Relaxed crystal structures

K2BeSi4O10 (P21/c), relaxed in r2SCAN:
{"group": "P2_1/c", "cell": {"a": 6.962, "b": 9.745, "c": 15.052, "beta": 113.84}, "sites": [["K", "4e", 0.107, 0.0763, 0.3657], ["K", "4e", 0.1347, 0.1239, 0.0906], ["Be", "4e", 0.1517, 0.6335, 0.6946], ["Si", "4e", 0.297, 0.0743, 0.8346], ["Si", "4e", 0.3326, 0.7353, 0.0657], ["Si", "4e", 0.3528, 0.7164, 0.3697], ["Si", "4e", 0.4388, 0.0479, 0.6703], ["O", "4e", 0.0747, 0.0634, 0.838], ["O", "4e", 0.177, 0.676, 0.5948], ["O", "4e", 0.1814, 0.7345, 0.2627], ["O", "4e", 0.253, 0.7407, 0.9473], ["O", "4e", 0.2757, 0.0787, 0.7214], ["O", "4e", 0.3278, 0.5147, 0.7566], ["O", "4e", 0.3296, 0.5715, 0.0894], ["O", "4e", 0.4225, 0.2141, 0.8868], ["O", "4e", 0.4372, 0.1867, 0.6069], ["O", "4e", 0.4425, 0.5589, 0.3892]]}

K2Al2Si3O10 (Fdd2), relaxed in r2SCAN:
{"group": "Fdd2", "cell": {"a": 17.037, "b": 18.681, "c": 6.516}, "sites": [["K", "16b", 0.2212, 0.936, 0.86], ["Si", "8a", 0, 0, -0.054], ["Si", "16b", 0.146, 0.222, 0.5706], ["Al", "16b", 0.0356, 0.0954, 0.566], ["O", "16b", 0.0049, 0.0726, 0.8131], ["O", "16b", 0.0594, 0.1865, 0.5514], ["O", "16b", 0.111, 0.04, 0.4728], ["O", "16b", 0.2091, 0.1635, 0.642], ["O", "16b", 0.1704, 0.2484, 0.3375]]}

Li2Al2Si3O10 (P3121), relaxed in r2SCAN:
{"group": "P3_121", "cell": {"a": 5.241, "c": 27.307}, "sites": [["Li", "6c", 0.0005, 0.0016, 0.3986], ["Si", "3a", 0.4937, 0, "1/3"], ["Si", "6c", 0.4763, -0.0223, 0.5331], ["Al", "6c", 0.4958, -0.0048, 0.7356], ["O", "6c", 0.4, 0.1969, 0.3662], ["O", "6c", 0.3755, 0.1714, 0.5651], ["O", "6c", 0.376, 0.2092, 0.7663], ["O", "6c", 0.4049, 0.2255, 0.9642], ["O", "6c", 0.47, 0.2877, 0.1585]]}

Li2Si3B2O10 (I-42d), relaxed in r2SCAN:
{"group": "I-42d", "cell": {"a": 4.353, "c": 35.854}, "sites": [["Li", "8c", 0, 0, 0.7027], ["B", "8c", 0, 0, 0.201], ["Si", "4a", 0, 0, 0], ["Si", "8c", 0, 0, 0.5978], ["O", "16e", 0.1546, 0.2645, 0.0258], ["O", "16e", 0.2392, 0.6562, 0.0715], ["O", "8d", 0.3421, 0.25, 0.125]]}

LiSiBO4 (I-4), relaxed in r2SCAN:
{"group": "I-4", "cell": {"a": 4.313, "c": 7.058}, "sites": [["Si", "2a", 0, 0, 0], ["B", "2c", 0, 0.5, 0.25], ["Li", "2d", 0, 0.5, 0.75], ["O", "8g", 0.1578, 0.2644, 0.1323]]}

Li2Si3B2O10 (C2), relaxed in r2SCAN:
{"group": "I2", "cell": {"a": 22.363, "b": 6.915, "c": 4.451, "beta": 89.85}, "sites": [["Li", "4c", 0.2025, 0, 0.4934], ["Li", "4c", 0.3952, 0.0241, 0.5026], ["B", "4c", 0.2014, 0.2433, 0.0039], ["B", "4c", 0.397, 0.2496, 0.0123], ["Si", "2a", 0, 0.2501, 0], ["Si", "2b", 0.5, 0.0323, 0], ["Si", "4c", 0.1053, 0.989, -0.0117], ["Si", "4c", 0.2989, -0.0097, -0.0057], ["O", "4c", 0.9472, 0.127, 0.1487], ["O", "4c", 0.1572, 0.1178, 0.1492], ["O", "4c", 0.3531, 0.1127, 0.1435], ["O", "4c", 0.5557, 0.1426, 0.1544], ["O", "4c", 0.7536, 0.1239, 0.1522], ["O", "4c", 0.031, 0.3945, 0.2434], ["O", "4c", 0.2311, 0.3617, 0.2366], ["O", "4c", 0.4239, 0.3511, 0.2605], ["O", "4c", 0.6346, 0.374, 0.2041], ["O", "4c", 0.8285, 0.3677, 0.2179]]}

Be3Si2B2O10 (Pbcn), relaxed in r2SCAN:
{"group": "Pbcn", "cell": {"a": 8.627, "b": 8.704, "c": 8.23}, "sites": [["Be", "4c", 0, 0.4176, 0.25], ["Be", "8d", 0.4363, 0.1756, 0.0544], ["B", "8d", 0.271, 0.0764, 0.5317], ["Si", "8d", 0.2885, 0.3365, 0.3383], ["O", "8d", 0.3314, 0.3231, 0.1434], ["O", "8d", 0.3752, 0.1924, 0.4296], ["O", "8d", 0.3299, 0.4958, 0.4257], ["O", "8d", 0.1052, 0.3116, 0.3661], ["O", "8d", 0.1208, 0.5117, 0.1277]]}

Li2Si3B2O10 (Fdd2), relaxed in r2SCAN:
{"group": "Fdd2", "cell": {"a": 6.274, "b": 6.295, "c": 34.628}, "sites": [["Li", "8a", 0, 0, 0.5], ["Li", "8a", 0, 0, 0.0977], ["B", "8a", 0, 0, 0.8003], ["B", "8a", 0, 0, 0.2032], ["Si", "8a", 0, 0, 0.0016], ["Si", "8a", 0, 0, 0.5992], ["Si", "8a", 0, 0, 0.4064], ["O", "16b", 0.2115, 0.0599, 0.0275], ["O", "16b", 0.4411, 0.2126, 0.075], ["O", "16b", 0.2929, 0.9476, 0.1259], ["O", "16b", 0.061, 0.7869, 0.9779], ["O", "16b", 0.2094, 0.5601, 0.9301]]}

Li2Si3B2O10 (P3121), relaxed in r2SCAN:
{"group": "P3_121", "cell": {"a": 4.844, "c": 26.028}, "sites": [["Li", "6c", 0.0061, 0.0093, 0.4003], ["Si", "3a", 0.4818, 0, "1/3"], ["Si", "6c", 0.4736, -0.013, 0.5357], ["B", "6c", 0.4888, -0.0028, 0.7321], ["O", "6c", 0.3952, 0.2407, 0.3631], ["O", "6c", 0.4103, 0.2465, 0.564], ["O", "6c", 0.4159, 0.227, 0.7568], ["O", "6c", 0.4133, 0.2252, 0.9604], ["O", "6c", 0.4005, 0.2619, 0.1575]]}

Li2Si3B2O10 (P3121), relaxed in PBE0:
{"group": "P3_121", "cell": {"a": 4.869, "c": 26.15}, "sites": [["Li", "6c", -0.0006, 0.0047, 0.3999], ["Si", "3a", 0.4861, 0, "1/3"], ["Si", "6c", 0.4789, -0.0159, 0.5359], ["B", "6c", 0.4938, -0.0053, 0.7319], ["O", "6c", 0.3962, 0.2288, 0.3652], ["O", "6c", 0.4118, 0.2301, 0.567], ["O", "6c", 0.4143, 0.2094, 0.7592], ["O", "6c", 0.414, 0.2134, 0.9628], ["O", "6c", 0.4026, 0.2513, 0.1594]]}

Li2Si3B2O10 (C2), relaxed in PBE0:
{"group": "I2", "cell": {"a": 22.423, "b": 6.921, "c": 4.461, "beta": 89.89}, "sites": [["Li", "4c", 0.2024, 0, 0.4925], ["Li", "4c", 0.3948, 0.0269, 0.5024], ["B", "4c", 0.2015, 0.2433, 0.004], ["B", "4c", 0.3969, 0.2497, 0.0137], ["Si", "2a", 0, 0.2514, 0], ["Si", "2b", 0.5, 0.0338, 0], ["Si", "4c", 0.1056, 0.9893, -0.0131], ["Si", "4c", 0.2988, -0.0099, -0.006], ["O", "4c", 0.947, 0.1281, 0.144], ["O", "4c", 0.1575, 0.1174, 0.1463], ["O", "4c", 0.3531, 0.112, 0.1405], ["O", "4c", 0.5558, 0.144, 0.151], ["O", "4c", 0.7536, 0.1241, 0.15], ["O", "4c", 0.0303, 0.396, 0.2434], ["O", "4c", 0.2307, 0.3615, 0.2369], ["O", "4c", 0.4229, 0.3495, 0.2641], ["O", "4c", 0.6341, 0.3756, 0.2011], ["O", "4c", 0.8279, 0.3679, 0.2172]]}
